Relaxed point defects in YCaGaSe4 (Pnma)

Each is one defect in a periodic cell, named by the atoms that it adds and removes. Nearby atoms may have rearranged, and its site needn't be the most stable one. Unless it was free, the lattice is the bulk crystal's, which may come from another functional.

Ca in place of one Se atom (Ca9Ga8Se31Y8, charge +4), loosely relaxed in r2SCAN+rVV10:
56
Lattice="0 8.3347 -6.5796 0 8.3347 6.5796 14.2889 0 0" pbc="T T T"
Y 0.038 8.321 -6.489
Se 13.144 6.239 -4.924
Se 9.423 8.502 -4.85
Se 13.283 10.42 -4.909
Se 2.337 8.502 -4.79
Se 5.926 6.384 -4.718
Ga 1.19 10.42 -3.866
Ca 3.328 6.241 -3.264
Ca 11.045 10.421 -3.107
Y 7.34 8.141 -2.957
Y 7.335 12.692 -2.959
Ga 13.073 6.217 -2.551
Se 8.402 10.418 -1.687
Se 12.01 4.296 -1.553
Se 1.03 6.238 -1.565
Se 11.961 8.132 -1.594
Se 11.962 12.708 -1.593
Se 1.028 14.601 -1.566
Se 1.354 2.082 -1.519
Se 4.883 4.224 -1.519
Se 8.222 6.058 -1.459
Se 4.923 8.077 -1.536
Se 1.191 10.418 -1.502
Se 4.921 12.759 -1.534
Se 8.221 14.774 -1.461
Ga 5.97 6.174 -0.508
Ga 5.969 14.662 -0.51
Ca 3.759 10.417 -0.231
Y 14.281 8.313 0.016
Y 14.282 12.526 0.016
Y 0.041 4.182 0.089
Ca 10.647 6.238 0.182
Ca 10.648 14.601 0.18
Ca 3.773 2.083 0.288
Ga 8.962 2.079 0.509
Ga 8.505 10.416 0.694
Se 6.148 10.417 1.627
Se 13.171 10.42 1.606
Se 9.422 3.995 1.725
Se 13.145 6.265 1.652
Se 9.503 8.496 1.682
Se 2.345 8.574 1.726
Se 2.345 12.262 1.724
Se 9.498 12.342 1.676
Se 2.341 4.001 1.788
Se 5.924 6.118 1.862
Ga 0.978 10.418 2.665
Ca 3.327 6.26 3.317
Y 7.211 8.308 3.258
Y 7.209 12.527 3.256
Ca 3.877 10.418 3.394
Ca 10.963 10.422 3.446
Ga 13.073 6.287 4.024
Se 8.345 10.419 4.869
Se 12.011 8.208 5.022
Se 4.884 8.278 5.059

Ca in place of one Se atom (Ca9Ga8Se31Y8, charge -2), loosely relaxed in r2SCAN+rVV10:
56
Lattice="0 8.3347 -6.5796 0 8.3347 6.5796 14.2889 0 0" pbc="T T T"
Y 14.075 8.396 -6.432
Se 9.328 8.384 -4.933
Se 13.185 10.415 -4.787
Se 5.629 6.307 -4.442
Ga 1.437 9.915 -4.142
Y 7.062 4.238 -3.218
Y 7.032 8.37 -3.2
Ca 10.865 10.376 -3.195
Ca 3.278 6.069 -2.874
Ga 12.87 6.183 -2.612
Se 8.308 10.515 -1.762
Se 4.932 12.711 -1.73
Se 11.997 12.723 -1.705
Se 0.798 6.205 -1.615
Se 8.147 6.318 -1.586
Se 11.862 8.142 -1.618
Se 1.195 10.455 -1.628
Se 11.877 4.279 -1.521
Se 4.735 8.245 -1.541
Se 4.888 4.274 -1.406
Se 1.217 1.967 -1.155
Ga 5.906 6.341 -0.636
Ga 6.762 14.67 -0.519
Ca 3.66 10.534 -0.089
Y -0.001 12.5 -0.052
Ca 10.454 14.621 -0.085
Y 14.286 8.444 -0.04
Ca 3.715 14.564 -0.018
Ca 3.735 2.127 0.058
Y 14.277 4.085 0.193
Ca 10.495 6.274 0.181
Ga 8.369 1.987 0.594
Ga 8.3 10.583 0.617
Se 2.333 8.431 1.444
Se 9.462 3.889 1.545
Se 9.408 8.676 1.531
Se 2.319 12.672 1.547
Se 6.138 2.067 1.616
Se 13.08 6.323 1.588
Se 6.069 10.543 1.617
Se 13.313 10.48 1.602
Se 9.326 12.525 1.622
Se 12.949 14.543 1.56
Se 5.88 6.327 1.712
Se 2.293 3.93 1.782
Ga 1.369 10.408 2.817
Ca 3.312 6.295 3.036
Y 7.15 4.23 3.161
Y 7.101 8.418 3.205
Ca 10.947 10.542 3.232
Ga 13.033 6.351 3.95
Se 8.642 6.319 4.217
Se 8.388 10.436 4.79
Se 4.849 8.265 4.912
Se 11.946 8.283 4.914
Se 1.043 6.393 5.007

Ca in place of one Se atom (Ca9Ga8Se31Y8, charge -4), loosely relaxed in r2SCAN+rVV10:
56
Lattice="0 8.3347 -6.5796 0 8.3347 6.5796 14.2889 0 0" pbc="T T T"
Se 13.028 6.361 -5.016
Se 6.109 6.269 -4.871
Se 2.319 8.55 -4.905
Se 9.498 8.522 -4.882
Se 13.178 10.423 -4.888
Ca 3.513 6.236 -3.503
Ga 0.864 10.402 -3.372
Ca 3.849 10.412 -3.364
Y 7.175 4.322 -3.162
Y 7.165 8.217 -3.205
Ca 10.886 10.427 -3.145
Ga 13.054 6.194 -2.59
Se 4.738 4.246 -1.793
Se 1.054 6.235 -1.683
Se 8.328 6.298 -1.703
Se 4.74 8.328 -1.688
Se 8.352 10.421 -1.678
Se 4.73 12.505 -1.688
Se 11.969 4.278 -1.596
Se 12.025 8.181 -1.636
Se 12.017 12.666 -1.626
Se 1.093 2.09 -1.519
Ca 3.696 2.088 -0.305
Ga 3.999 6.119 -0.067
Ga 4.013 14.718 -0.069
Y 0.023 0.083 0.04
Y 0.026 4.098 0.042
Ca 10.469 6.24 0.046
Ca 10.461 14.605 0.047
Y 14.215 8.122 0.09
Y 14.212 12.721 0.098
Ca 4.054 10.417 0.203
Ga 8.493 2.089 0.655
Ga 8.48 10.42 0.706
Se 2.329 8.436 1.42
Se 13.33 10.42 1.437
Se 2.329 12.397 1.429
Se 6.178 2.085 1.596
Se 13.036 6.151 1.566
Se 2.331 3.95 1.677
Se 9.493 3.995 1.698
Se 6.102 6.236 1.713
Se 9.536 8.493 1.688
Se 9.538 12.345 1.685
Se 6.313 10.419 1.797
Ga 1.295 10.415 2.579
Ca 3.504 6.262 3.083
Ca 10.997 10.421 3.308
Y 7.161 4.29 3.38
Y 7.169 8.18 3.42
Ga 13.041 6.318 3.993
Se 4.73 8.261 4.786
Se 8.302 6.206 4.899
Se 1.043 6.275 4.899
Se 8.44 10.421 4.875
Se 11.962 8.236 4.992

Ca in place of one Se atom (Ca9Ga8Se31Y8, charge +3, atomic moments summing to 0.4 μB), relaxed in r2SCAN+rVV10:
56
Lattice="0 8.3347 -6.5796 0 8.3347 6.5796 14.2889 0 0" pbc="T T T"
Y 0.064 8.318 -6.492
Se 13.144 6.248 -4.928
Se 9.46 8.505 -4.88
Se 13.317 10.419 -4.903
Se 5.92 6.294 -4.76
Se 2.366 8.508 -4.8
Ga 1.219 10.42 -3.859
Y 7.251 4.171 -3.255
Ca 3.344 6.237 -3.279
Ca 10.997 10.42 -3.171
Y 7.306 8.222 -3.137
Y 7.305 12.613 -3.14
Ga 13.093 6.244 -2.55
Se 8.386 10.418 -1.695
Se 8.328 2.085 -1.624
Se 12.044 4.319 -1.558
Se 1.05 6.261 -1.555
Se 4.893 8.119 -1.616
Se 11.982 8.157 -1.588
Se 4.896 12.72 -1.612
Se 11.979 12.681 -1.585
Se 1.049 14.575 -1.556
Se 1.404 2.082 -1.491
Se 4.891 4.255 -1.504
Se 8.213 6.187 -1.521
Se 1.208 10.417 -1.488
Se 8.216 14.648 -1.524
Ga 5.977 6.262 -0.552
Ga 5.982 14.578 -0.552
Ca 3.79 10.418 -0.216
Y 14.28 8.323 0.038
Y 14.28 12.513 0.037
Y 0.065 4.183 0.087
Ca 10.618 6.236 0.169
Ca 10.618 14.605 0.169
Ca 3.941 2.082 0.369
Ga 8.512 10.416 0.685
Ga 8.32 2.083 0.781
Se 6.163 10.417 1.644
Se 9.459 3.997 1.697
Se 13.144 6.253 1.651
Se 9.525 8.513 1.703
Se 2.35 8.58 1.741
Se 13.171 10.418 1.659
Se 2.349 12.255 1.739
Se 9.521 12.324 1.698
Se 2.37 3.994 1.777
Se 5.919 6.208 1.82
Ga 0.989 10.418 2.7
Ca 3.344 6.263 3.303
Y 7.252 8.332 3.326
Ca 3.905 10.419 3.422
Ca 10.932 10.421 3.529
Ga 13.092 6.255 4.029
Se 12.045 8.184 5.017
Se 4.892 8.248 5.074

Ca in place of one Se atom (Ca9Ga8Se31Y8, charge -1, atomic moments summing to 0.6 μB), loosely relaxed in r2SCAN+rVV10:
56
Lattice="0 8.3347 -6.5796 0 8.3347 6.5796 14.2889 0 0" pbc="T T T"
Se 9.291 8.381 -4.932
Se 13.209 10.444 -4.864
Se 5.589 6.304 -4.428
Ga 1.439 9.971 -4.155
Ca 10.861 10.377 -3.251
Y 7.082 4.236 -3.232
Y 6.997 8.381 -3.187
Ca 3.305 6.013 -2.802
Ga 12.865 6.247 -2.63
Se 8.321 10.504 -1.762
Se 4.897 12.665 -1.728
Se 12.006 12.704 -1.696
Se 11.882 4.336 -1.552
Se 0.808 6.28 -1.622
Se 8.158 6.326 -1.605
Se 11.862 8.191 -1.6
Se 1.202 10.461 -1.635
Se 4.717 8.187 -1.488
Se 1.222 2.061 -1.408
Se 4.945 4.231 -1.39
Ga 5.946 6.301 -0.614
Ga 6.79 14.61 -0.471
Ca 3.707 10.502 -0.104
Y 14.282 12.517 -0.054
Ca 10.459 14.637 -0.078
Ca 3.738 2.078 -0.001
Y 14.268 8.463 -0.042
Ca 3.69 14.48 0.022
Y 14.122 0.103 0.08
Y 14.267 4.144 0.132
Ca 10.475 6.29 0.191
Ga 8.326 1.989 0.607
Ga 8.311 10.578 0.617
Se 9.445 3.892 1.532
Se 13.003 14.601 1.539
Se 6.101 2.079 1.637
Se 13.094 6.339 1.584
Se 2.301 8.55 1.6
Se 9.42 8.682 1.552
Se 6.081 10.533 1.624
Se 9.349 12.519 1.619
Se 2.3 3.945 1.686
Se 5.884 6.319 1.73
Se 13.29 10.509 1.654
Se 2.299 12.503 1.675
Ga 1.23 10.416 2.724
Ca 3.341 6.253 3.063
Y 7.16 4.225 3.185
Y 7.106 8.404 3.226
Ca 10.889 10.549 3.288
Ga 13.039 6.325 3.949
Se 8.664 6.32 4.22
Se 8.363 10.433 4.806
Se 11.98 8.276 4.894
Se 1.079 6.383 5.024
Se 4.854 8.185 4.957

Ca in place of one Se atom (Ca9Ga8Se31Y8, charge -3, atomic moments summing to 0.6 μB), loosely relaxed in r2SCAN+rVV10:
56
Lattice="0 8.3347 -6.5796 0 8.3347 6.5796 14.2889 0 0" pbc="T T T"
Se 13.031 6.363 -4.994
Se 6.115 6.273 -4.882
Se 9.492 8.518 -4.892
Se 2.299 8.563 -4.923
Ca 3.526 6.262 -3.509
Ga 0.851 10.416 -3.399
Ca 3.839 10.416 -3.372
Y 7.179 4.33 -3.166
Y 7.166 8.227 -3.208
Ca 10.871 10.423 -3.174
Ga 13.072 6.237 -2.58
Se 4.742 4.298 -1.759
Se 1.064 6.257 -1.666
Se 8.321 6.307 -1.709
Se 4.728 8.335 -1.695
Se 8.354 10.422 -1.678
Se 4.723 12.504 -1.694
Se 1.125 2.087 -1.609
Se 11.986 4.319 -1.627
Se 12.034 8.204 -1.62
Se 12.025 12.637 -1.61
Ca 3.745 2.087 -0.328
Ga 4.027 6.15 -0.057
Ga 4.036 14.695 -0.058
Y 0.032 0.071 0.015
Y 0.031 4.104 0.015
Ca 10.441 6.245 0.054
Y 14.209 8.126 0.118
Y 14.209 12.709 0.119
Ca 10.436 14.598 0.057
Ca 4.076 10.419 0.198
Ga 8.483 2.087 0.654
Ga 8.479 10.422 0.708
Se 2.317 8.485 1.501
Se 13.301 10.419 1.486
Se 2.319 12.351 1.505
Se 6.166 2.084 1.592
Se 13.173 2.086 1.63
Se 13.032 6.142 1.587
Se 2.305 3.943 1.657
Se 9.491 3.993 1.687
Se 6.109 6.233 1.701
Se 9.543 8.499 1.687
Se 9.545 12.342 1.689
Se 6.31 10.42 1.807
Ga 1.251 10.418 2.553
Ca 3.521 6.239 3.076
Y 7.164 4.279 3.372
Y 7.176 8.176 3.413
Ca 10.95 10.419 3.351
Ga 13.06 6.268 4.003
Se 4.739 8.212 4.817
Se 1.054 6.248 4.914
Se 8.318 6.198 4.873
Se 8.414 10.42 4.88
Se 11.984 8.192 4.96

Ca in place of one Se atom (Ca9Ga8Se31Y8, charge -5, atomic moments summing to 0.6 μB), loosely relaxed in r2SCAN+rVV10:
56
Lattice="0 8.3347 -6.5796 0 8.3347 6.5796 14.2889 0 0" pbc="T T T"
Se 6.093 6.271 -4.858
Se 2.329 8.548 -4.889
Se 9.488 8.513 -4.883
Se 13.207 10.42 -4.846
Ca 3.498 6.229 -3.475
Ca 3.851 10.416 -3.36
Ga 0.877 10.416 -3.338
Y 7.169 4.324 -3.161
Y 7.16 8.212 -3.199
Ca 10.894 10.419 -3.135
Ga 13.018 6.15 -2.608
Se 4.743 4.229 -1.791
Se 1.061 6.211 -1.683
Se 8.321 6.297 -1.69
Se 4.743 8.331 -1.684
Se 8.346 10.421 -1.68
Se 4.739 12.507 -1.683
Se 12.027 8.197 -1.62
Se 12.016 12.644 -1.619
Se 1.09 2.087 -1.497
Se 11.948 4.192 -1.55
Ca 3.685 2.086 -0.295
Ga 3.95 6.106 -0.058
Ga 3.966 14.738 -0.059
Y 0.013 0.064 0.042
Y 0.012 4.106 0.045
Ca 10.51 6.231 0.018
Ca 10.507 14.611 0.019
Y 14.234 8.118 0.056
Y 14.232 12.72 0.051
Ca 4.049 10.42 0.205
Ga 8.5 2.087 0.65
Ga 8.493 10.422 0.707
Se 2.353 8.429 1.416
Se 13.333 10.422 1.414
Se 2.349 12.409 1.421
Se 13.045 6.165 1.507
Se 13.045 14.675 1.5
Se 6.179 2.084 1.598
Se 2.34 3.958 1.689
Se 9.488 3.996 1.698
Se 6.091 6.234 1.719
Se 9.532 8.484 1.68
Se 9.529 12.359 1.681
Se 6.318 10.42 1.789
Ga 1.295 10.418 2.584
Ca 3.497 6.272 3.106
Ca 11.015 10.423 3.297
Y 7.159 4.294 3.38
Y 7.168 8.181 3.414
Ga 13.008 6.356 3.977
Se 4.742 8.282 4.784
Se 8.311 6.208 4.897
Se 1.054 6.293 4.888
Se 8.426 10.421 4.869
Se 11.944 8.318 5.033

Ca in place of one Ga atom (Ca9Ga7Se32Y8, charge -1), loosely relaxed in r2SCAN+rVV10:
56
Lattice="0 8.3347 -6.5796 0 8.3347 6.5796 14.2889 0 0" pbc="T T T"
Se 2.426 8.281 -5.227
Se 5.937 6.252 -4.861
Se 9.44 8.487 -4.94
Ca 1.331 10.429 -3.846
Ca 3.349 6.316 -3.383
Y 7.173 4.186 -3.299
Y 7.131 8.347 -3.285
Ca 10.985 10.42 -3.305
Y 7.132 12.49 -3.284
Ga 13.019 6.344 -2.631
Se 4.845 4.348 -1.699
Se 11.94 4.408 -1.692
Se 0.966 6.341 -1.679
Se 8.413 10.419 -1.743
Se 0.969 14.496 -1.677
Se 1.239 2.082 -1.581
Se 8.142 6.273 -1.642
Se 4.82 8.199 -1.617
Se 11.951 8.238 -1.595
Se 4.822 12.636 -1.614
Se 11.952 12.601 -1.595
Se 8.141 14.566 -1.639
Se 1.222 10.414 -1.174
Ga 5.886 6.248 -0.666
Ga 5.884 14.591 -0.666
Ca 3.783 2.084 -0.137
Y 0.014 4.181 -0.067
Ca 10.501 6.261 0.059
Y 14.27 8.321 0.127
Ca 3.774 10.416 0.074
Y 14.273 12.512 0.123
Ca 10.503 14.578 0.058
Ga 8.432 10.419 0.643
Ga 8.376 2.082 0.671
Se 2.43 4.232 1.34
Se 13.137 2.085 1.39
Se 6.122 2.083 1.639
Se 9.438 4.014 1.636
Se 13.007 6.184 1.57
Se 6.196 10.418 1.646
Se 13.009 14.652 1.57
Se 5.939 6.249 1.719
Se 2.324 8.471 1.744
Se 9.503 8.512 1.653
Se 13.255 10.419 1.748
Se 9.502 12.326 1.65
Se 2.328 12.365 1.741
Ga 1.243 10.419 2.648
Ca 3.352 6.185 3.197
Y 7.173 8.318 3.282
Ca 10.93 10.42 3.432
Ga 13.021 6.16 3.95
Se 11.944 8.097 4.887
Se 4.842 8.156 4.879
Se 8.362 10.42 4.866
Y 0.015 8.322 6.518

Y in place of one Se atom (Ca8Ga8Se31Y9, charge +1), relaxed in r2SCAN+rVV10:
56
Lattice="0 8.3347 -6.5796 0 8.3347 6.5796 14.2889 0 0" pbc="T T T"
Se 9.317 8.557 -4.951
Se 2.442 8.426 -4.923
Se 13.407 10.373 -4.884
Se 5.949 6.265 -4.556
Ga 1.348 10.33 -3.892
Ca 10.904 10.425 -3.318
Ca 3.409 6.137 -3.198
Y 7.357 8.286 -3.088
Se 5.157 10.037 -3.116
Y 6.983 12.332 -3.119
Y 7.298 4.14 -3.039
Ga 13.079 6.232 -2.562
Se 12.095 4.273 -1.559
Se 1.068 6.242 -1.57
Se 11.964 8.121 -1.596
Se 8.548 10.418 -1.575
Se 11.974 12.63 -1.569
Se 1.038 14.524 -1.608
Se 1.368 2.018 -1.545
Se 1.282 10.35 -1.506
Se 8.122 14.455 -1.481
Se 4.904 4.081 -1.375
Se 8.068 6.241 -1.388
Se 4.745 12.906 -1.316
Ga 5.562 6.623 -0.603
Ca 3.966 10.304 -0.36
Ga 6.004 14.641 -0.359
Y 14.264 8.286 0.027
Y 0.022 12.469 0.008
Y 0.065 16.611 0.035
Y 0.117 4.124 0.061
Ca 10.495 6.1 0.184
Ca 10.517 14.616 0.203
Y 4.525 2.021 0.781
Ga 7.753 2.147 0.771
Ga 8.552 10.385 0.785
Se 13.137 6.186 1.625
Se 13.182 10.387 1.624
Se 13.148 14.542 1.632
Se 2.49 3.898 1.696
Se 2.383 8.535 1.702
Se 6.194 10.35 1.693
Se 2.391 12.21 1.717
Se 9.251 3.979 1.77
Se 9.582 8.452 1.757
Se 9.528 12.321 1.791
Se 5.892 6.177 1.882
Ga 1.017 10.382 2.662
Ca 3.402 6.248 3.33
Y 7.302 8.208 3.375
Ca 3.931 10.378 3.486
Ca 10.934 10.388 3.533
Ga 13.059 6.189 4.012
Se 8.421 10.325 4.945
Se 12.034 8.127 5.007
Se 4.959 8.342 5.243

Y in place of one Se atom (Ca8Ga8Se31Y9, charge +3), relaxed in r2SCAN+rVV10:
56
Lattice="0 8.3347 -6.5796 0 8.3347 6.5796 14.2889 0 0" pbc="T T T"
Se 5.701 6.321 -4.856
Se 9.371 8.518 -4.923
Se 13.263 10.472 -4.864
Ga 1.441 9.929 -4.11
Y 7.192 4.204 -3.267
Y 7.12 8.434 -3.223
Ca 10.901 10.423 -3.229
Ca 3.325 6.083 -2.877
Ga 12.962 6.293 -2.599
Se 8.182 6.331 -1.667
Se 8.323 10.511 -1.71
Se 11.951 4.377 -1.584
Se 0.903 6.315 -1.568
Se 4.805 8.155 -1.599
Se 11.913 8.226 -1.621
Se 1.226 10.483 -1.626
Se 11.896 12.745 -1.648
Se 4.796 12.782 -1.597
Se 1.254 2.14 -1.479
Se 4.979 4.298 -1.515
Ga 6.212 14.669 -0.652
Ga 6.007 6.299 -0.61
Y 14.263 8.474 -0.05
Ca 3.743 10.381 -0.103
Y 14.183 12.486 -0.079
Y 14.066 0.162 0.045
Ca 3.787 2.206 -0.013
Y 3.297 14.435 0.014
Y 14.258 4.217 0.145
Ca 10.509 6.316 0.104
Ca 10.545 14.648 0.186
Ga 8.347 2.115 0.665
Ga 8.34 10.47 0.669
Se 9.464 4.029 1.621
Se 13.092 6.387 1.605
Se 9.432 12.398 1.626
Se 13.144 14.629 1.588
Se 6.101 2.137 1.687
Se 2.297 3.894 1.696
Se 2.306 8.632 1.679
Se 9.425 8.57 1.669
Se 6.085 10.516 1.652
Se 13.275 10.521 1.702
Se 2.296 12.474 1.68
Se 5.91 6.321 1.766
Ga 1.142 10.397 2.743
Ca 3.25 6.238 2.931
Y 7.209 4.22 3.214
Y 7.122 8.438 3.244
Ca 10.886 10.533 3.385
Ga 12.89 6.318 3.931
Se 8.278 6.334 4.868
Se 11.892 8.233 4.94
Se 8.326 10.445 4.866
Se 1.041 6.388 5.007
Se 4.7 8.087 5.051

Y in place of one Se atom (Ca8Ga8Se31Y9, charge +5), loosely relaxed in r2SCAN+rVV10:
56
Lattice="0 8.3347 -6.5796 0 8.3347 6.5796 14.2889 0 0" pbc="T T T"
Y 14.287 8.295 -6.485
Se 13.3 10.418 -4.897
Se 2.383 8.519 -4.81
Se 9.397 8.5 -4.84
Se 5.913 6.358 -4.676
Ga 1.181 10.42 -3.852
Ca 3.329 6.203 -3.243
Ca 11.022 10.42 -3.111
Y 7.327 8.13 -2.932
Y 7.325 12.703 -2.932
Ga 13.063 6.21 -2.552
Se 8.388 10.417 -1.685
Se 12.007 4.288 -1.553
Se 1.027 6.228 -1.57
Se 11.954 8.125 -1.603
Se 11.954 12.715 -1.603
Se 1.027 14.606 -1.571
Se 1.351 2.082 -1.526
Se 4.897 4.146 -1.457
Se 4.891 8.024 -1.52
Se 1.228 10.417 -1.506
Se 4.893 12.811 -1.516
Se 8.198 6.042 -1.425
Se 8.196 14.793 -1.425
Ga 5.966 6.166 -0.46
Ga 5.962 14.675 -0.461
Ca 3.811 10.416 -0.267
Y 14.272 8.313 -0.011
Y 14.272 12.524 -0.012
Y 14.285 4.205 0.093
Y 3.591 2.084 0.183
Ca 10.641 6.228 0.19
Ca 10.644 14.612 0.188
Ga 8.939 2.084 0.527
Ga 8.545 10.419 0.687
Se 6.187 10.418 1.609
Se 13.194 10.419 1.602
Se 9.398 4.002 1.74
Se 13.159 6.279 1.652
Se 9.53 8.496 1.683
Se 2.365 8.571 1.7
Se 2.366 12.266 1.697
Se 9.528 12.344 1.678
Se 13.16 14.557 1.656
Se 2.382 3.985 1.765
Se 5.915 6.143 1.905
Ga 1.021 10.42 2.595
Ca 3.331 6.295 3.336
Y 7.256 8.325 3.262
Ca 3.928 10.419 3.296
Y 7.257 12.512 3.26
Ca 10.979 10.421 3.441
Ga 13.065 6.292 4.023
Se 8.379 10.42 4.869
Se 12.012 8.215 5.022
Se 4.893 8.356 5.12

Y in place of one Se atom (Ca8Ga8Se31Y9, charge -1), loosely relaxed in r2SCAN+rVV10:
56
Lattice="0 8.3347 -6.5796 0 8.3347 6.5796 14.2889 0 0" pbc="T T T"
Y 14.133 8.371 -6.401
Se 9.345 8.404 -4.931
Se 13.215 10.373 -4.762
Se 5.632 6.361 -4.437
Ga 1.467 9.905 -4.121
Y 7.064 4.255 -3.207
Y 7.063 8.396 -3.171
Ca 10.894 10.373 -3.172
Ca 3.259 6.154 -2.891
Ga 12.891 6.144 -2.592
Se 4.787 12.583 -1.894
Se 8.314 10.548 -1.743
Se 12.009 12.748 -1.717
Se 0.811 6.17 -1.579
Se 8.149 6.318 -1.58
Se 11.865 8.108 -1.637
Se 1.204 10.431 -1.632
Se 11.887 4.25 -1.505
Se 4.763 8.253 -1.511
Se 4.854 4.298 -1.437
Se 1.229 1.95 -1.135
Ga 6.652 14.596 -0.659
Ga 5.907 6.325 -0.628
Ca 3.636 10.479 -0.066
Y 0.014 12.489 -0.09
Y 3.92 14.441 -0.106
Y 14.273 8.439 -0.043
Ca 10.544 14.626 -0.017
Ca 3.735 2.139 0.06
Y 14.273 4.054 0.217
Ca 10.518 6.272 0.166
Ga 8.39 2.007 0.605
Ga 8.311 10.582 0.638
Se 2.253 8.552 1.546
Se 13.175 10.488 1.471
Se 2.394 12.747 1.473
Se 6.15 2.059 1.608
Se 9.484 3.914 1.575
Se 13.097 6.322 1.601
Se 9.388 8.648 1.556
Se 6.064 10.579 1.615
Se 9.329 12.525 1.63
Se 13.018 14.511 1.585
Se 5.881 6.328 1.725
Se 2.296 3.913 1.779
Ga 1.19 10.543 2.845
Ca 3.238 6.322 2.944
Y 7.159 4.206 3.124
Y 7.078 8.456 3.184
Ca 10.938 10.531 3.251
Ga 13.057 6.367 3.951
Se 8.564 6.342 4.378
Se 8.363 10.442 4.803
Se 4.776 8.255 4.867
Se 11.997 8.286 4.935
Se 1.126 6.389 5.038

Y in place of one Se atom (Ca8Ga8Se31Y9, charge -3), loosely relaxed in r2SCAN+rVV10:
56
Lattice="0 8.3347 -6.5796 0 8.3347 6.5796 14.2889 0 0" pbc="T T T"
Se 2.763 8.333 -5.551
Se 12.993 6.334 -4.948
Se 9.41 8.566 -4.902
Se 13.591 10.389 -4.838
Se 6.131 6.358 -4.56
Y 4.337 10.198 -4.094
Ga 1.569 10.347 -3.755
Ca 3.511 6.296 -3.37
Ca 11.026 10.398 -3.332
Y 7.186 4.135 -3.236
Y 7.382 12.631 -3.184
Y 7.452 8.083 -2.925
Ga 13.041 6.274 -2.552
Se 4.766 12.229 -2.234
Se 4.548 8.601 -1.985
Se 8.764 5.918 -1.868
Se 8.53 10.434 -1.701
Se 5.004 4.552 -1.555
Se 1.019 6.355 -1.646
Se 11.903 8.166 -1.585
Se 11.845 12.703 -1.596
Se 1.024 14.487 -1.648
Se 8.207 2.017 -1.517
Se 12.08 4.319 -1.529
Se 7.835 14.604 -1.381
Se 1.013 10.51 -1.269
Ca 3.597 2.222 -0.933
Ga 6.317 6.611 -0.683
Ga 5.175 14.568 -0.492
Ca 3.71 10.546 -0.068
Y 0.123 16.608 0.027
Y 0.13 4.201 0.056
Y 14.189 8.402 0.058
Y 14.135 12.521 0.112
Ca 10.319 14.636 0.129
Ca 10.548 6.186 0.233
Ga 8.481 10.406 0.686
Ga 7.762 2.038 0.994
Se 2.647 4.023 1.195
Se 9.471 3.889 1.621
Se 13.136 6.224 1.649
Se 2.268 8.513 1.61
Se 6.214 10.408 1.556
Se 9.533 8.496 1.741
Se 13.101 10.425 1.738
Se 9.577 12.266 1.708
Se 2.238 12.397 1.741
Se 6.115 6.173 1.76
Ga 1.12 10.41 2.535
Ca 3.464 6.171 3.002
Y 7.149 8.303 3.364
Ca 10.799 10.42 3.617
Ga 13.044 6.226 4.037
Se 4.671 8.335 4.455
Se 0.918 10.405 4.903
Se 12.001 8.15 5.049

Y in place of one Se atom (Ca8Ga8Se31Y9, charge +2, atomic moments summing to 0.5 μB), relaxed in r2SCAN+rVV10:
56
Lattice="0 8.3347 -6.5796 0 8.3347 6.5796 14.2889 0 0" pbc="T T T"
Se 2.389 8.428 -4.885
Se 9.375 8.503 -4.878
Se 13.351 10.355 -4.89
Se 5.932 6.287 -4.537
Ga 1.271 10.341 -3.879
Se 5.306 10.149 -3.421
Ca 3.358 6.094 -3.231
Ca 10.939 10.413 -3.215
Y 7.268 4.159 -3.061
Y 7.013 12.419 -3.058
Y 7.356 8.269 -3.03
Ga 13.071 6.217 -2.562
Se 12.049 4.276 -1.56
Se 1.051 6.217 -1.565
Se 11.975 8.119 -1.588
Se 11.988 12.62 -1.564
Se 1.035 14.526 -1.604
Se 1.4 2.018 -1.515
Se 1.301 10.333 -1.503
Se 8.505 10.426 -1.542
Se 4.866 4.113 -1.394
Se 8.064 6.203 -1.36
Se 8.117 14.522 -1.43
Se 4.744 12.895 -1.311
Ga 5.578 6.659 -0.601
Ca 3.997 10.272 -0.401
Ga 5.975 14.651 -0.337
Y 14.277 8.27 0.04
Y 0.038 12.458 0.011
Y 0.045 16.601 0.037
Y 0.06 4.115 0.057
Ca 10.514 6.143 0.168
Ca 10.554 14.561 0.193
Y 4.227 2.059 0.638
Ga 8.151 2.094 0.747
Ga 8.569 10.387 0.814
Se 13.119 6.185 1.631
Se 13.204 10.378 1.641
Se 13.158 14.525 1.636
Se 2.392 3.94 1.729
Se 2.401 8.528 1.692
Se 6.199 10.356 1.687
Se 2.412 12.18 1.687
Se 9.29 3.981 1.803
Se 9.576 8.444 1.778
Se 9.526 12.327 1.82
Se 5.894 6.179 1.875
Ga 1.039 10.369 2.668
Ca 3.396 6.256 3.337
Y 7.276 8.204 3.359
Ca 3.943 10.373 3.444
Ca 10.956 10.378 3.524
Ga 13.061 6.192 4.014
Se 8.409 10.328 4.922
Se 12.015 8.116 5.015
Se 4.932 8.339 5.235
